Relaxed surfaces of Rh6BiSn5 (P21/m)

Miller indices refer to the conventional cell with roughly a = 6.0 Å, b = 11.3 Å, c = 6.7 Å, beta = 90.2°. A slab's termination, or an adsorbate's site, needn't be the most stable one. Unless it was free, the lattice is the bulk crystal's, which may come from another functional.

A (010) slab (2 Bi, 12 Rh and 10 Sn atoms), relaxed in r2SCAN with the first 8 atoms held:
24
Lattice="5.8156 0 0 0.0099 6.6342 0 0 0 24.346" pbc="T T F"
Sn 1.688 0.616 11.192
Bi 4.588 2.741 11.192
Rh 2.859 4.821 11.192
Rh 5.79 5.242 11.192
Rh 0.055 1.436 13.208
Rh 2.936 1.874 13.207
Sn 1.232 3.915 13.154
Sn 4.134 6.071 13.166
Sn 1.717 0.421 7.333
Sn 4.651 2.835 7.306
Rh 2.83 4.717 7.365
Rh 5.726 5.181 7.366
Rh 0.061 1.417 9.143
Rh 2.947 1.871 9.119
Sn 1.225 3.922 9.233
Sn 4.128 6.039 9.211
Sn 4.644 2.79 15.123
Rh 5.789 5.209 15.123
Sn 1.671 0.614 15.154
Rh 2.856 4.761 15.192
Rh 2.979 1.991 16.935
Sn 4.137 6.305 16.888
Rh 0.107 1.55 16.994
Bi 1.183 4.003 17.316
